Relaxed structures from a DFT study of the aqueous cleavage of the Si-N bond of SiF3-NHSi(OH)3 (a cluster model of silicon nitride) by OH⁻; 3 further explicit waters

They can include metastable forms and fragments. Learned potentials proposed many of the starting structures.

The reactants' complex (3 F, 11 H, 1 N, 7 O and 2 Si atoms, charge -1, singlet), relaxed in B3LYP-D4 in a continuum of water:
24
pbc="F F F"
O -1.753 -0.785 -1.769
Si -1.117 0.071 -0.512
O -0.416 -0.782 0.633
O -2.407 0.985 -0.042
N 0.135 1.145 -1.137
Si 1.692 1.25 -0.57
F 2.51 2.371 -1.363
F 1.842 1.638 0.973
F 2.573 -0.077 -0.705
O -0.284 0.248 3.026
O 0.998 -2.856 -0.07
O -0.001 -2.731 -2.602
O -1.774 2.39 2.239
H -1.155 -1.474 -2.15
H 0.643 0.484 3.182
H -2.24 1.556 0.747
H -0.112 1.771 -1.906
H 1.926 -2.58 -0.039
H -0.298 -0.177 2.106
H 0.474 -2.044 0.238
H 0.677 -2.38 -3.198
H 0.454 -2.838 -1.726
H -1.183 1.683 2.61
H -1.184 3.131 2.036

The products' complex (3 F, 11 H, 1 N, 7 O and 2 Si atoms, charge -1, singlet), relaxed in B3LYP-D4 in a continuum of water:
24
pbc="F F F"
O -0.902 1.763 1.584
Si 0.708 1.451 1.553
O 1.427 2.386 2.7
O 1.416 1.826 0.135
N 0.919 -0.221 1.905
Si -1.845 -1.357 -0.668
F -2.217 -0.42 0.763
F -1.58 -2.278 -2.057
F -3.126 -2.309 -0.285
O -2.068 0.006 -1.619
O -0.343 -1.753 -0.085
O 0.588 0.908 -2.238
O 1.691 -1.625 -1.911
H -1.484 1.034 1.277
H -0.356 0.66 -2.148
H 1.06 1.483 -0.733
H 1.867 -0.589 1.813
H 1.491 3.341 2.549
H 0.011 -1.232 0.687
H 0.529 -0.55 2.791
H 1.06 0.042 -2.243
H -2.361 0.788 -1.127
H 0.993 -1.771 -1.225
H 2.523 -1.583 -1.417

An intermediate (3 F, 11 H, 1 N, 7 O and 2 Si atoms, charge -1, singlet), relaxed in B3LYP-D4 in a continuum of water:
24
pbc="F F F"
O -1.485 -1.751 -1.223
Si -0.869 -0.257 -0.986
O -2.176 0.726 -1.043
O 0.17 0.046 -2.237
N -0.002 -0.174 0.508
Si 0.869 1.177 1.179
F 0.898 1.946 -0.359
F 2.515 1.157 1.164
F 0.894 0.452 2.73
O 0.128 2.558 1.791
O 0.375 -3.724 -1.391
O -2.091 3.108 0.256
O 2.125 -2.147 0.015
H -0.847 -2.506 -1.303
H 0.148 -4.502 -0.86
H 0.748 0.809 -2.07
H -1.322 2.999 0.867
H -2.15 1.6 -0.573
H 2.804 -1.756 -0.557
H -0.372 -0.803 1.223
H -2.861 3.21 0.836
H 1.086 -3.26 -0.881
H -0.067 2.508 2.739
H 1.481 -1.418 0.176

An intermediate (3 F, 11 H, 1 N, 7 O and 2 Si atoms, charge -1, singlet), relaxed in B3LYP-D4 in a continuum of water:
24
pbc="F F F"
O 0.361 1.011 -2.002
Si 0.695 -0.338 -1.141
O 1.223 -0.117 0.336
O 1.591 -1.328 -2.103
N -0.852 -1.275 -0.994
Si -2.186 -0.823 0.417
F -2.581 0.468 -0.512
F -3.429 -0.486 1.482
F -2.886 -2.248 0.024
O -1.033 -0.718 1.569
O 3.346 -1.382 1.342
O 0.93 2.269 1.483
O -0.834 2.92 -0.495
H -0.067 1.763 -1.511
H 0.531 2.103 2.35
H 2.497 -1.066 -2.322
H -0.611 -2.261 -0.836
H -0.1 -0.569 1.239
H 3.057 -2.288 1.522
H -1.349 -1.28 -1.892
H 1.079 1.362 1.087
H 2.543 -0.932 0.957
H -0.267 2.776 0.305
H -1.656 2.439 -0.307

An intermediate (3 F, 11 H, 1 N, 7 O and 2 Si atoms, charge -1, singlet), relaxed in B3LYP-D4 in a continuum of water:
24
pbc="F F F"
O -1.59 2.767 1.417
Si -1.159 1.622 0.295
O -2.512 0.678 0.326
O -0.972 2.327 -1.181
N 0.269 0.789 0.662
Si 1.722 0.317 -0.264
F 2.914 -0.349 -1.299
F 1.829 -1.161 0.646
F 2.883 1.035 0.726
O 0.483 -0.783 -1.556
O 1.548 1.661 -1.358
O -0.152 -2.605 1.762
O -1.677 -1.853 -0.333
H -0.956 3.487 1.55
H -0.028 2.192 -1.476
H 0.6 -2.065 1.429
H -0.417 -2.182 2.593
H -2.354 -0.255 0.055
H 2.059 1.553 -2.171
H 0.244 0.338 1.576
H -1.238 -2.226 0.478
H 0.982 -1.487 -1.998
H -0.307 -1.22 -1.138
H -2.171 -2.58 -0.741

An intermediate (3 F, 11 H, 1 N, 7 O and 2 Si atoms, charge -1, singlet), relaxed in B3LYP-D4 in a continuum of water:
24
pbc="F F F"
O 0.12 1.287 1.825
Si 1.426 0.614 1.131
O 2.439 -0.149 2.163
O 2.349 1.727 0.384
N 0.802 -0.571 -0.039
Si -0.73 -1.826 0.504
F 0.098 -1.916 2.002
F 0.267 -3.071 -0.12
F -1.873 -2.974 1.005
O -1.453 -1.556 -1.068
O -1.635 -0.467 1.145
O 0.835 2.637 -1.674
O -1.368 0.964 -2.069
H -0.696 0.713 1.666
H 0.067 2.028 -1.804
H 1.882 2.167 -0.376
H 0.49 -0.093 -0.89
H 2.047 -0.905 2.631
H -2.313 -0.15 0.533
H 1.554 -1.195 -0.35
H 0.437 3.504 -1.498
H -1.201 -2.225 -1.719
H -1.438 0.028 -1.739
H -2.105 1.428 -1.644
